Relaxed point defects in YMgKGe2Se6 (P312)

Each is one defect in a periodic cell, named by the atoms that it adds and removes. Nearby atoms may have rearranged, and its site needn't be the most stable one. Unless it was free, the lattice is the bulk crystal's, which may come from another functional.

K in place of one Se atom (Ge10K6Mg5Se29Y5, charge -3), relaxed in r2SCAN+rVV10:
55
Lattice="-3.3667 -5.8313 8.5079 -10.1001 5.8313 0 -10.1001 -5.8313 -8.5079" pbc="T T T"
Se -11.134 -3.839 -5.966
Se -18.173 -3.386 -6.004
Ge -9.666 -5.848 -5.896
Se -14.585 -1.899 -5.829
Ge -13.592 0.027 -4.681
Mg -13.373 -3.952 -4.292
Mg -20.247 -3.736 -4.303
Y -10.269 -1.912 -4.118
Y -16.767 -2.128 -4.006
Mg -6.726 -3.603 -3.906
Ge -16.873 -5.828 -3.735
Ge -9.95 -5.827 -3.434
Se -15.823 -7.768 -2.724
Se -19.084 -5.687 -2.661
Se -12.214 -5.864 -2.641
Se -15.582 -4.11 -2.566
Se -16.187 0.096 -2.58
Se -12.311 -9.648 -2.47
Se -9.005 -3.837 -2.467
Se -12.409 -2.24 -2.455
Se -19.173 -2.016 -2.486
Se -12.189 2.184 -2.489
Se -9.063 0.069 -2.301
Se -5.562 -1.868 -2.226
Ge -13.618 0.003 -2.101
K -13.462 -4.17 0.003
K -6.905 -3.969 0.039
K -16.49 -9.586 0.068
K -20.157 -7.519 0.1
K -20.159 -3.458 0.104
K -10.344 2.005 0.081
Ge -6.807 0.084 2.193
Se -4.559 -3.912 2.414
Se -4.27 0.128 2.439
Se -14.575 -2.01 2.481
Se -11.184 0.026 2.486
Se -11.246 3.918 2.5
Se -7.882 -5.856 2.571
Se -11.405 -3.929 2.631
Se -7.973 -2.278 2.605
Se -11.266 -7.805 2.697
Se -14.745 -5.7 2.777
Se -18.197 -3.922 2.811
Ge -13.474 -0.009 3.061
Ge -10.129 -5.812 3.269
Y -3.398 -1.863 4.138
Mg -6.71 -3.885 4.235
Y -16.821 -1.969 4.334
Y -10.077 -1.929 4.261
Mg -13.533 -3.895 4.361
Ge -13.468 0.063 5.446
Ge -10.141 -5.767 5.659
Se -5.662 -5.685 6.02
Se -12.348 -1.924 6.111
Se -8.95 -3.807 6.23

K in place of one Se atom (Ge10K6Mg5Se29Y5, charge +2, atomic moments summing to 0.6 μB), relaxed in r2SCAN+rVV10:
55
Lattice="-3.3667 -5.8313 8.5079 -10.1001 5.8313 0 -10.1001 -5.8313 -8.5079" pbc="T T T"
K -13.304 -3.977 -8.481
K -16.914 -1.874 -8.47
Se -11.297 -3.789 -6.027
Se -14.677 -1.968 -6.025
Ge -10.067 -5.794 -5.68
Ge -13.554 0.046 -5.429
Mg -13.421 -3.925 -4.264
Y -13.485 -7.756 -4.247
Y -10.176 -1.863 -4.205
Mg -6.628 -3.601 -3.954
Y -16.705 -2.167 -4.006
Ge -9.976 -5.766 -3.249
Ge -13.561 0.015 -3.066
Ge -16.85 -5.853 -3.01
Se -12.247 -5.762 -2.587
Se -19.101 -1.977 -2.605
Se -15.738 -7.844 -2.45
Se -8.917 -3.816 -2.496
Se -12.464 -1.992 -2.487
Se -15.869 0.074 -2.501
Se -12.401 1.972 -2.471
Se -12.295 -9.674 -2.446
Se -19.137 -5.689 -2.407
Se -9.054 0.072 -2.392
Se -15.533 -3.988 -2.34
Se -5.536 -1.859 -2.29
K -20.191 -3.359 -0.003
K -10.417 1.804 0.026
K -13.282 -3.927 0.058
K -6.764 -3.85 0.057
Se -11.277 3.86 2.43
Se -14.634 -5.729 2.505
Se -7.845 -5.718 2.547
Se -4.562 -3.872 2.514
Se -14.571 -2.011 2.523
Se -7.872 -1.961 2.541
Se -4.485 0.085 2.508
Se -7.973 2.013 2.533
Se -18.208 -3.863 2.568
Se -11.318 -3.863 2.617
Se -11.2 0.036 2.56
Se -11.214 -7.81 2.661
Ge -13.494 0.001 3.12
Ge -6.76 0.031 3.115
Ge -10.1 -5.786 3.209
Y -16.839 -1.899 4.248
Mg -10.196 1.991 4.227
Mg -13.524 -3.877 4.323
Mg -6.719 -3.862 4.295
Y -10.122 -1.912 4.323
Ge -13.485 0.031 5.486
Ge -10.12 -5.769 5.578
Se -5.668 -5.783 6.05
Se -8.915 -3.804 6.135
Se -12.42 -1.998 6.111

K in place of one Se atom (Ge10K6Mg5Se29Y5, charge -2, atomic moments summing to 0.6 μB), relaxed in r2SCAN+rVV10:
55
Lattice="-3.3667 -5.8313 8.5079 -10.1001 5.8313 0 -10.1001 -5.8313 -8.5079" pbc="T T T"
Se -18.165 -3.366 -5.959
Ge -9.688 -5.861 -5.879
Se -11.158 -3.84 -5.923
Se -14.613 -1.923 -5.917
Ge -13.571 0.019 -5.012
Mg -13.383 -3.97 -4.269
Mg -20.242 -3.733 -4.256
Y -10.224 -1.926 -4.128
Y -16.774 -2.086 -3.996
Mg -6.702 -3.607 -3.902
Ge -16.884 -5.826 -3.715
Ge -9.964 -5.83 -3.422
Se -15.829 -7.75 -2.676
Se -12.216 -5.833 -2.605
Se -19.098 -5.684 -2.644
Se -15.591 -4.07 -2.578
Ge -13.574 -0.003 -2.567
Se -8.965 -3.848 -2.477
Se -16.052 0.125 -2.469
Se -12.329 -9.65 -2.435
Se -12.405 -2.17 -2.42
Se -19.133 -1.974 -2.441
Se -12.255 2.102 -2.432
Se -9.067 0.07 -2.311
Se -5.561 -1.867 -2.238
K -13.475 -4.124 0.001
K -16.47 -9.627 0.07
K -20.191 -7.571 0.061
K -6.919 -3.888 0.086
K -20.212 -3.513 0.065
K -10.337 1.989 0.127
Ge -6.812 0.088 2.215
Se -4.576 -3.913 2.459
Se -14.575 -2.019 2.536
Se -11.193 0.028 2.513
Se -4.28 0.126 2.468
Se -11.258 3.905 2.544
Se -7.874 -5.852 2.582
Se -11.41 -3.931 2.627
Se -7.968 -2.264 2.65
Se -11.242 -7.821 2.694
Se -14.692 -5.705 2.694
Se -18.199 -3.909 2.733
Ge -13.477 -0.001 3.094
Ge -10.127 -5.809 3.257
Y -3.415 -1.862 4.18
Mg -6.726 -3.88 4.292
Y -16.829 -1.948 4.338
Y -10.09 -1.931 4.277
Mg -13.524 -3.892 4.379
Ge -13.469 0.053 5.474
Ge -10.142 -5.765 5.642
Se -5.663 -5.731 6.053
Se -12.386 -1.962 6.122
Se -8.939 -3.821 6.226

Y in place of one K atom (Ge10K4Mg5Se30Y6, charge +2), relaxed in r2SCAN+rVV10:
55
Lattice="-3.3667 -5.8313 8.5079 -10.1001 5.8313 0 -10.1001 -5.8313 -8.5079" pbc="T T T"
Se -17.933 0.056 -6.268
Se -11.327 -3.991 -6.09
Se -14.637 -2.072 -6.111
Ge -13.495 -0.043 -5.709
Ge -10.108 -5.903 -5.462
Mg -6.743 -3.894 -4.493
Y -10.128 -1.946 -4.518
Mg -13.484 -3.876 -4.258
Y -16.822 -1.944 -4.263
Y -13.48 -7.744 -4.005
Mg -20.197 -3.881 -4.022
Ge -13.489 0.072 -3.325
Ge -10.049 -5.778 -3.054
Ge -16.809 -5.787 -2.807
Se -5.634 -2.088 -2.757
Se -8.842 -3.798 -2.665
Se -12.354 -1.917 -2.727
Se -9.034 -0.027 -2.678
Se -15.759 0.134 -2.667
Se -12.287 1.97 -2.651
Se -12.314 -5.685 -2.426
Se -15.633 -3.779 -2.404
Se -15.758 -7.833 -2.256
Se -19.112 -1.987 -2.239
Se -12.292 -9.764 -2.087
Se -19.125 -5.734 -2.091
K -13.334 -3.629 -0.059
Y -20.201 -3.849 -0.038
K -6.6 -3.711 -0.042
K -10.18 1.743 0.034
K -3.515 1.713 0.041
Se -11.151 -7.81 2.085
Se -18.074 -3.898 2.092
Se -14.567 -5.757 2.24
Se -7.736 -5.725 2.342
Se -11.249 -3.793 2.454
Se -14.447 -1.91 2.508
Se -7.849 -1.998 2.639
Se -4.492 -3.822 2.663
Se -4.515 0.002 2.712
Se -11.11 0.097 2.75
Se -7.996 1.923 2.662
Se -11.225 3.724 2.665
Ge -10.03 -5.784 2.849
Ge -6.804 -0.012 3.316
Ge -13.406 0.07 3.266
Y -16.801 -1.919 4.081
Mg -13.457 -3.904 4.181
Mg -6.716 -3.884 4.308
Y -10.11 -1.988 4.412
Ge -10.128 -5.922 5.226
Ge -13.484 -0.088 5.644
Se -5.715 -5.853 6.035
Se -8.936 -4.026 5.984
Se -12.379 -2.098 6.154

Y in place of one K atom (Ge10K4Mg5Se30Y6, charge +1, atomic moments summing to 0.6 μB), relaxed in r2SCAN+rVV10:
55
Lattice="-3.3667 -5.8313 8.5079 -10.1001 5.8313 0 -10.1001 -5.8313 -8.5079" pbc="T T T"
Se -17.924 0.044 -6.264
Se -14.623 -2.064 -6.162
Se -11.31 -4.01 -6.095
Ge -10.086 -5.926 -5.462
Y -10.12 -1.937 -4.555
Mg -6.751 -3.896 -4.522
Mg -13.47 -3.871 -4.287
Y -16.78 -1.967 -4.237
Y -13.501 -7.745 -4.04
Mg -20.22 -3.886 -4.003
Ge -13.488 0.084 -3.357
Ge -10.047 -5.792 -3.055
Se -5.649 -2.077 -2.779
Se -12.322 -1.888 -2.761
Se -8.849 -3.796 -2.685
Se -9.045 -0.021 -2.699
Se -15.754 0.184 -2.689
Se -12.284 1.977 -2.68
Ge -16.747 -5.807 -2.453
Se -15.49 -3.669 -2.472
Se -12.309 -5.695 -2.435
Se -15.682 -8.026 -2.321
Se -19.104 -1.993 -2.228
Se -12.352 -9.745 -2.112
Se -19.306 -5.755 -2.043
Y -20.24 -3.897 -0.135
K -13.288 -3.589 -0.087
K -6.641 -3.657 -0.034
K -3.491 1.653 0.038
K -10.089 1.755 0.061
Se -11.154 -7.796 2.088
Se -18.09 -3.894 2.058
Se -14.566 -5.744 2.208
Se -7.75 -5.707 2.337
Se -11.247 -3.761 2.463
Se -14.465 -1.908 2.47
Se -4.49 -3.83 2.596
Se -7.832 -1.961 2.734
Se -11.118 0.084 2.739
Se -11.214 3.712 2.652
Ge -16.868 -5.865 2.762
Ge -10.046 -5.764 2.844
Se -4.562 0.017 2.753
Se -7.994 1.88 2.791
Ge -13.418 0.072 3.231
Ge -6.792 -0.016 3.609
Y -16.822 -1.941 4.036
Mg -13.463 -3.889 4.145
Mg -6.707 -3.886 4.304
Y -10.094 -1.951 4.46
Ge -10.133 -5.901 5.22
Ge -13.511 -0.08 5.609
Se -5.742 -5.905 5.996
Se -8.947 -4.025 6.01
Se -12.432 -2.106 6.114

Y in place of one Ge atom (Ge9K5Mg5Se30Y6, charge +1), relaxed in r2SCAN+rVV10:
55
Lattice="-3.3667 -5.8313 8.5079 -10.1001 5.8313 0 -10.1001 -5.8313 -8.5079" pbc="T T T"
Y -19.882 -0.468 -7.543
Se -17.608 0.147 -6.312
Se -14.459 -2.041 -6.053
Se -11.004 -4.394 -5.728
Ge -13.439 0.019 -5.497
Y -16.873 -1.858 -4.538
Mg -6.66 -3.881 -4.402
Y -10.073 -1.994 -4.371
Mg -13.627 -3.876 -4.212
Ge -10.32 -5.504 -3.604
Ge -16.828 -5.723 -3.085
Se -19.323 -1.716 -3.108
Ge -13.465 -0.024 -3.132
Se -8.874 -3.903 -2.678
Se -12.445 -5.731 -2.628
Se -12.336 -2.023 -2.576
Se -15.766 0.04 -2.607
Se -15.675 -7.709 -2.497
Se -15.754 -3.704 -2.524
Se -9.081 -0.012 -2.545
Se -12.236 1.898 -2.492
Se -12.309 -9.542 -2.408
Se -19.1 -5.62 -2.434
Se -5.697 -2.082 -2.438
K -19.76 -3.346 -0.169
K -16.774 -9.503 0.035
K -13.414 -3.792 -0.013
K -6.785 -3.948 0.063
K -10.338 1.305 0.052
Se -11.316 3.572 2.247
Se -14.543 -5.894 2.32
Se -7.991 1.909 2.347
Se -11.156 -7.766 2.414
Se -4.51 0.075 2.403
Se -17.867 -3.768 2.492
Se -7.799 -5.738 2.645
Se -4.637 -4.05 2.679
Se -11.288 -3.79 2.69
Se -14.575 -2.071 2.671
Se -7.946 -2.034 2.685
Se -11.231 -0.149 2.735
Ge -10.1 -5.788 3.148
Ge -6.786 0.004 3.054
Ge -13.488 -0.11 3.352
Mg -13.573 -4.142 4.131
Y -3.337 -1.931 4.085
Mg -10.158 1.932 4.104
Mg -6.759 -3.835 4.446
Y -16.831 -1.905 4.422
Y -10.125 -1.95 4.628
Ge -10.128 -5.887 5.508
Ge -13.48 0.105 5.731
Se -8.975 -3.955 6.249
Se -5.676 -5.754 6.31
Se -12.324 -1.651 6.843

Y in place of one Ge atom (Ge9K5Mg5Se30Y6, charge -1), loosely relaxed in r2SCAN+rVV10:
55
Lattice="-3.3667 -5.8313 8.5079 -10.1001 5.8313 0 -10.1001 -5.8313 -8.5079" pbc="T T T"
Y -10.091 -5.862 -6.642
Se -11.448 -3.617 -6.114
Se -17.567 0.112 -6.128
Se -14.57 -1.946 -5.977
Ge -13.434 0.032 -5.387
Y -13.435 -7.768 -4.278
Mg -13.484 -3.863 -4.281
Mg -6.702 -3.876 -4.279
Y -10.1 -1.999 -4.313
Y -16.878 -1.894 -4.298
Ge -10.107 -5.824 -3.787
Ge -16.811 -5.808 -3.091
Ge -13.455 -0.005 -3.021
Se -12.315 -5.736 -2.712
Se -8.915 -3.968 -2.707
Se -19.174 -1.943 -2.71
Se -15.723 -7.819 -2.49
Se -19.095 -5.792 -2.469
Se -15.655 -3.844 -2.5
Se -12.331 -1.999 -2.455
Se -15.746 0.042 -2.465
Se -9.042 0.012 -2.499
Se -12.271 -9.702 -2.39
Se -5.644 -2.018 -2.435
Se -12.29 1.963 -2.401
K -13.387 -4.004 -0.056
K -19.841 -3.683 -0.057
K -17.022 -9.5 0.01
K -6.907 -3.921 -0.033
K -10.156 1.624 0.034
Se -11.171 -7.827 2.421
Se -4.461 0.034 2.42
Se -7.918 1.935 2.432
Se -11.355 3.493 2.432
Se -14.519 -5.698 2.534
Se -11.277 -3.866 2.531
Se -4.652 -3.929 2.541
Se -7.878 -2.011 2.525
Se -7.802 -5.778 2.562
Se -17.902 -3.791 2.554
Se -14.57 -2.019 2.562
Se -11.224 -0.077 2.562
Ge -6.731 -0.007 3.047
Ge -10.106 -5.842 3.082
Ge -13.509 -0.007 3.15
Mg -10.086 1.918 4.249
Mg -13.486 -3.892 4.319
Mg -6.747 -3.868 4.317
Y -10.123 -1.963 4.341
Y -16.805 -1.909 4.37
Ge -10.127 -5.873 5.449
Ge -13.47 0.024 5.525
Se -8.953 -3.912 6.053
Se -12.391 -1.997 6.149
Se -5.646 -5.751 6.185

Y in place of one Ge atom (Ge9K5Mg5Se30Y6, charge -3), loosely relaxed in r2SCAN+rVV10:
55
Lattice="-3.3667 -5.8313 8.5079 -10.1001 5.8313 0 -10.1001 -5.8313 -8.5079" pbc="T T T"
K -13.604 -3.768 -8.466
Y -10.121 -5.865 -6.58
Se -17.61 0.078 -6.074
Se -11.454 -3.625 -6.044
Se -14.572 -1.954 -5.917
Ge -13.46 0.036 -5.326
Mg -13.508 -3.865 -4.2
Mg -6.71 -3.887 -4.224
Y -10.119 -2.006 -4.227
Y -16.883 -1.899 -4.227
Ge -10.142 -5.828 -3.723
Ge -16.803 -5.811 -2.965
Ge -13.472 0.014 -2.952
Se -12.324 -5.715 -2.63
Se -8.917 -3.983 -2.643
Se -22.384 -3.948 -2.557
Se -19.185 -1.939 -2.649
Se -9.028 -0.002 -2.457
Se -15.663 -3.813 -2.413
Se -12.359 -1.999 -2.394
Se -5.644 -2.039 -2.423
Se -15.767 0.039 -2.389
Se -15.681 -7.775 -2.32
Se -19.063 -5.805 -2.306
Se -12.316 1.953 -2.297
K -20.004 -3.673 -0.033
K -13.448 -3.969 0.057
K -6.831 -3.841 0.071
K -10.073 1.674 0.079
Ge -13.457 0.028 2.257
Se -11.367 3.506 2.428
Se -11.209 -7.828 2.496
Se -4.456 0.116 2.537
Se -7.841 1.964 2.51
Se -14.54 -5.77 2.602
Se -7.814 -5.786 2.553
Se -11.27 -3.871 2.561
Se -17.993 -3.828 2.602
Se -7.856 -2.012 2.638
Se -4.796 -3.69 2.679
Se -14.655 -2.23 2.654
Se -10.886 -0.05 2.683
Ge -10.098 -5.834 3.109
Ge -6.727 -0.015 3.161
Y -3.354 -1.977 4.27
Mg -10.105 1.893 4.307
Mg -13.49 -3.871 4.373
Mg -6.726 -3.849 4.414
Y -16.753 -1.9 4.357
Y -10.13 -1.941 4.417
Ge -13.453 0.018 4.866
Ge -10.104 -5.876 5.481
Se -5.561 -5.726 5.993
Se -12.456 -1.956 5.996
Se -8.941 -3.934 6.138

Y in place of one Se atom (Ge10K5Mg5Se29Y6, charge +3), loosely relaxed in r2SCAN+rVV10:
55
Lattice="-3.3667 -5.8313 8.5079 -10.1001 5.8313 0 -10.1001 -5.8313 -8.5079" pbc="T T T"
Se -15.103 -1.55 -6.551
Y -16.673 0.846 -6.324
Se -11.289 -3.996 -5.921
Ge -9.644 -5.804 -5.606
Y -10.369 -1.99 -4.171
Mg -13.351 -4.364 -4.142
Mg -20.04 -3.939 -4.11
Y -16.657 -2.377 -3.985
Ge -13.62 0.163 -3.608
Se -16.116 0.392 -3.48
Mg -7.204 -3.131 -3.291
Ge -9.893 -5.908 -3.174
Ge -16.802 -6.061 -2.96
Se -12.893 -1.946 -2.844
Se -12.406 1.84 -2.576
Se -12.19 -6.014 -2.484
Se -9.036 -0.059 -2.49
Se -15.613 -8.036 -2.437
Se -19.062 -5.885 -2.358
Se -22.224 -4.036 -2.386
Se -18.912 -2.05 -2.363
Se -15.463 -4.193 -2.318
Se -9.341 -3.786 -2.107
Se -5.411 -1.801 -2.149
K -13.037 -3.616 -0.075
K -13.266 -8.001 0.023
K -6.666 -4.093 0.039
K -3.539 1.717 0.05
K -10.121 1.925 0.046
Se -17.666 -3.617 1.848
Se -14.461 -5.861 2.286
Se -7.796 -5.872 2.468
Ge -16.803 -5.716 2.528
Se -11.251 -4.068 2.529
Se -4.495 -3.988 2.474
Se -14.469 -2.071 2.5
Se -7.777 -2.118 2.497
Se -11.087 0.02 2.506
Se -4.37 -0.103 2.561
Se -7.795 1.858 2.579
Se -10.922 3.812 2.634
Se -11.156 -8.158 2.778
Ge -13.363 -0.065 3.1
Ge -10.009 -5.943 3.185
Ge -6.655 -0.16 3.168
Mg -13.394 -3.908 4.249
Y -3.187 -2.16 4.23
Y -16.747 -1.928 4.222
Mg -6.65 -3.949 4.275
Y -10.058 -1.963 4.252
Ge -13.38 -0.098 5.467
Ge -10.067 -5.801 5.569
Se -5.577 -5.878 6.038
Se -8.897 -3.85 6.035
Se -12.335 -2.14 6.029

Y in place of one Se atom (Ge10K5Mg5Se29Y6, charge -1), loosely relaxed in r2SCAN+rVV10:
55
Lattice="-3.3667 -5.8313 8.5079 -10.1001 5.8313 0 -10.1001 -5.8313 -8.5079" pbc="T T T"
Se -11.179 -3.811 -6.171
Se -18.095 -3.171 -6.195
Se -14.577 -1.933 -6.058
Ge -9.019 -4.978 -5.783
Ge -13.451 0.022 -5.414
Mg -13.368 -3.962 -4.427
Mg -20.238 -3.756 -4.362
Y -10.021 -2.138 -4.326
Mg -6.806 -3.721 -4.053
Y -16.691 -2.042 -4.091
Ge -16.846 -5.774 -3.736
Ge -9.839 -5.741 -3.571
Ge -13.469 -0.022 -3.049
Se -12.14 -5.776 -2.873
Se -15.789 -7.674 -2.677
Se -19.015 -5.568 -2.667
Se -15.481 -4.009 -2.673
Se -19.09 -1.943 -2.64
Se -12.325 -1.992 -2.468
Se -9.041 -0.034 -2.512
Se -15.784 0.093 -2.463
Se -12.356 -9.555 -2.374
Se -12.313 1.955 -2.416
Se -8.961 -3.862 -2.31
Se -5.611 -1.974 -2.349
K -13.24 -4.181 -0.098
K -20.002 -3.685 -0.062
K -16.692 -9.467 -0.003
K -10.618 0.832 0.013
K -6.794 -3.849 0.137
Y -9.467 4.447 0.963
Ge -6.818 0.006 2.226
Se -4.31 0.046 2.333
Se -11.53 3.451 2.252
Se -14.537 -5.783 2.519
Se -11.077 -7.774 2.552
Se -7.777 -5.796 2.612
Se -4.647 -4.073 2.637
Se -18.094 -3.873 2.604
Se -11.356 -3.79 2.718
Se -14.526 -2.105 2.684
Se -7.942 -2.263 2.771
Se -11.2 -0.112 2.831
Ge -10.069 -5.73 3.161
Ge -13.491 -0.093 3.334
Y -3.428 -1.905 4.104
Mg -13.537 -4.065 4.331
Y -16.852 -1.928 4.351
Mg -6.743 -3.914 4.452
Y -10 -1.988 4.56
Ge -10.096 -5.819 5.538
Ge -13.496 0.097 5.708
Se -5.703 -5.801 6.243
Se -8.976 -3.923 6.356
Se -12.356 -1.826 6.588

Y in place of one Se atom (Ge10K5Mg5Se29Y6, charge -3, atomic moments summing to 1.2 μB), relaxed in r2SCAN+rVV10:
55
Lattice="-3.3667 -5.8313 8.5079 -10.1001 5.8313 0 -10.1001 -5.8313 -8.5079" pbc="T T T"
Y -17.09 -0.109 -6.413
Se -11.474 -3.858 -6.009
Ge -9.982 -5.856 -5.884
Se -14.929 -1.996 -5.886
Se -7.901 -3.389 -5.759
Se -18.176 -2.673 -5.788
Mg -13.503 -3.998 -4.285
Y -9.946 -2.163 -4.284
Mg -20.288 -3.673 -4.182
Mg -6.589 -4.04 -3.629
Ge -16.917 -5.791 -3.548
Y -16.817 -2.007 -3.507
Ge -13.237 -0.069 -3.379
Ge -9.965 -5.857 -3.343
Se -15.934 -7.802 -2.595
Se -12.283 -5.776 -2.599
Se -19.103 -5.585 -2.573
Se -12.272 -2.099 -2.623
Se -12.125 1.891 -2.617
Se -5.547 -1.955 -2.466
Se -8.961 -0.07 -2.508
Se -12.364 -9.723 -2.395
Se -15.494 -4.14 -2.416
Se -8.933 -3.99 -2.245
Se -19.294 -1.976 -2.178
Se -15.355 0 -2.185
K -13.226 -3.68 0.028
K -3.56 1.916 0.011
K -12.029 -7.666 0.081
K -6.695 -3.87 0.128
K -9.969 1.963 0.115
Ge -10.223 -5.992 2.511
Se -14.02 -5.893 2.472
Se -7.74 -5.832 2.546
Se -18.16 -4.039 2.542
Se -4.54 -3.945 2.543
Se -14.489 -2.043 2.523
Se -4.427 -0.031 2.495
Ge -6.891 0.181 2.452
Se -11.185 -3.702 2.601
Se -7.799 -2.15 2.593
Se -1.342 -1.998 2.581
Se -11.112 0.11 2.56
Ge -16.622 -5.977 2.667
Ge -13.407 -0.022 3.127
Y -16.848 -2.034 4.174
Mg -13.279 -3.965 4.276
Mg -6.773 -3.983 4.282
Y -9.976 -1.904 4.312
Y -3.492 -1.931 4.305
Ge -10.154 -5.955 5.017
Ge -13.467 -0.057 5.504
Se -8.991 -4.045 5.914
Se -5.66 -5.893 6.052
Se -12.283 -1.999 6.127

Y in place of one Se atom (Ge10K5Mg5Se29Y6, charge +4, atomic moments summing to 0.6 μB), loosely relaxed in r2SCAN+rVV10:
55
Lattice="-3.3667 -5.8313 8.5079 -10.1001 5.8313 0 -10.1001 -5.8313 -8.5079" pbc="T T T"
Se -15.108 -1.543 -6.593
Se -11.299 -4.026 -5.907
Ge -9.739 -5.832 -5.583
Y -10.346 -1.94 -4.223
Mg -13.38 -4.351 -4.1
Mg -20.067 -4.004 -4.135
Y -16.586 -2.371 -4.026
Ge -13.601 0.169 -3.672
Se -16.097 0.389 -3.557
Mg -7.15 -3.151 -3.318
Ge -9.913 -5.934 -2.997
Ge -16.828 -6.045 -2.931
Se -12.894 -1.951 -2.897
Se -12.395 1.82 -2.601
Se -9.038 -0.075 -2.491
Se -15.649 -8.033 -2.421
Se -12.21 -5.991 -2.437
Se -22.227 -4.014 -2.392
Se -18.901 -2.067 -2.387
Se -19.088 -5.856 -2.326
Se -15.486 -4.182 -2.272
Se -9.322 -3.789 -2.15
Se -5.404 -1.813 -2.135
K -13.046 -3.548 -0.053
K -13.287 -8.012 0.02
K -6.581 -4.193 0.008
K -10.119 1.904 0.029
K -3.541 1.714 0.061
Se -17.634 -3.622 1.799
Y -19.984 -4.951 2.104
Se -14.445 -5.864 2.235
Se -7.799 -5.871 2.477
Ge -16.785 -5.733 2.464
Se -11.244 -4.067 2.536
Se -4.488 -3.983 2.471
Se -14.471 -2.068 2.5
Se -7.763 -2.111 2.498
Se -11.08 0.001 2.495
Se -4.385 -0.06 2.612
Se -7.817 1.876 2.604
Se -10.969 3.835 2.665
Se -11.141 -8.176 2.761
Ge -13.356 -0.065 3.113
Ge -10.005 -5.935 3.206
Ge -6.681 -0.15 3.197
Y -16.725 -1.907 4.238
Mg -6.664 -3.958 4.275
Mg -13.374 -3.871 4.253
Y -3.274 -2.171 4.258
Y -10.056 -1.972 4.272
Ge -13.38 -0.094 5.46
Ge -10.06 -5.812 5.592
Se -5.574 -5.869 6.051
Se -8.894 -3.857 6.059
Se -12.324 -2.126 6.053

Y in place of one Se atom (Ge10K5Mg5Se29Y6, charge +2, atomic moments summing to 0.6 μB), loosely relaxed in r2SCAN+rVV10:
55
Lattice="-3.3667 -5.8313 8.5079 -10.1001 5.8313 0 -10.1001 -5.8313 -8.5079" pbc="T T T"
Se -15.449 -1.597 -6.606
Y -16.681 0.857 -6.273
Se -11.29 -3.968 -5.914
Ge -9.652 -5.779 -5.607
Mg -13.349 -4.32 -4.134
Mg -20.071 -3.943 -4.083
Y -10.332 -1.959 -4.143
Y -16.715 -2.353 -4.026
Ge -13.566 0.086 -3.938
Se -16.06 0.378 -3.48
Mg -7.16 -3.168 -3.266
Ge -9.897 -5.892 -3.169
Ge -16.803 -6.043 -2.941
Se -12.882 -1.96 -2.908
Se -12.396 1.736 -2.726
Se -12.2 -5.991 -2.479
Se -15.606 -8.016 -2.409
Se -22.262 -4.027 -2.376
Se -18.942 -2.045 -2.354
Se -8.993 -0.05 -2.408
Se -19.063 -5.879 -2.327
Se -15.48 -4.158 -2.333
Se -9.304 -3.799 -2.075
Se -5.377 -1.809 -2.131
K -13.009 -3.606 -0.074
K -6.627 -4.171 0.04
K -10.216 1.963 0.031
K -13.233 -7.947 0.077
K -3.567 1.827 0.103
Se -17.692 -3.629 1.842
Ge -16.765 -5.866 2.121
Se -14.227 -5.809 2.418
Se -7.783 -5.871 2.508
Se -4.497 -3.971 2.502
Se -14.457 -2.055 2.478
Se -7.763 -2.143 2.521
Se -11.092 0.031 2.533
Se -11.179 -4.023 2.553
Se -4.386 -0.076 2.573
Se -7.88 1.799 2.597
Se -10.94 3.83 2.658
Se -11.134 -8.138 2.832
Ge -13.372 -0.061 3.112
Ge -9.997 -5.931 3.227
Ge -6.674 -0.167 3.187
Y -3.2 -2.129 4.246
Y -16.742 -1.991 4.195
Mg -6.652 -3.971 4.31
Mg -13.392 -3.928 4.252
Y -10.043 -1.953 4.281
Ge -13.404 -0.103 5.479
Ge -10.044 -5.804 5.613
Se -12.335 -2.136 6.033
Se -5.599 -5.906 6.051
Se -8.88 -3.842 6.063

Y in place of one Se atom (Ge10K5Mg5Se29Y6, charge -2, atomic moments summing to 0.5 μB), loosely relaxed in r2SCAN+rVV10:
55
Lattice="-3.3667 -5.8313 8.5079 -10.1001 5.8313 0 -10.1001 -5.8313 -8.5079" pbc="T T T"
Y -17.046 -0.052 -6.432
Se -11.462 -3.877 -6
Ge -9.948 -5.865 -5.893
Se -14.784 -1.891 -5.921
Se -18.046 -2.637 -5.846
Ge -13.323 -0.085 -5.426
Mg -13.503 -4.039 -4.293
Y -9.976 -2.188 -4.28
Mg -20.269 -3.704 -4.209
Ge -16.933 -5.817 -3.576
Mg -6.652 -4.042 -3.566
Y -16.79 -1.985 -3.523
Ge -9.979 -5.868 -3.362
Ge -13.266 -0.032 -3.032
Se -15.913 -7.802 -2.625
Se -12.289 -5.79 -2.617
Se -19.118 -5.626 -2.613
Se -8.981 -0.075 -2.602
Se -15.507 -4.142 -2.464
Se -12.272 -2.106 -2.539
Se -5.557 -1.961 -2.49
Se -12.141 1.953 -2.482
Se -12.351 -9.724 -2.43
Se -8.981 -3.99 -2.239
Se -19.269 -1.988 -2.222
Se -15.433 0.005 -2.035
K -11.873 -7.706 0
K -13.35 -3.729 0.025
K -3.523 1.893 -0.034
K -6.721 -3.767 0.133
K -9.827 1.916 0.128
Se -18.017 -4.068 2.445
Ge -6.905 0.163 2.43
Ge -10.192 -6.007 2.462
Se -14.388 -5.865 2.482
Se -7.72 -5.84 2.508
Se -4.534 -3.953 2.508
Se -14.499 -2.05 2.543
Se -4.434 -0.017 2.465
Se -11.11 0.092 2.517
Se -11.288 -3.766 2.573
Se -7.825 -2.163 2.593
Se -11.381 3.813 2.559
Se -11.206 -9.163 2.768
Ge -13.397 -0.021 3.102
Y -16.835 -1.984 4.196
Mg -6.764 -3.974 4.265
Mg -13.335 -3.934 4.298
Y -10.021 -1.944 4.265
Y -3.481 -1.945 4.253
Ge -10.144 -5.961 4.96
Ge -13.45 -0.055 5.477
Se -9.001 -4.06 5.883
Se -5.643 -5.874 6.037
Se -12.291 -2.006 6.113
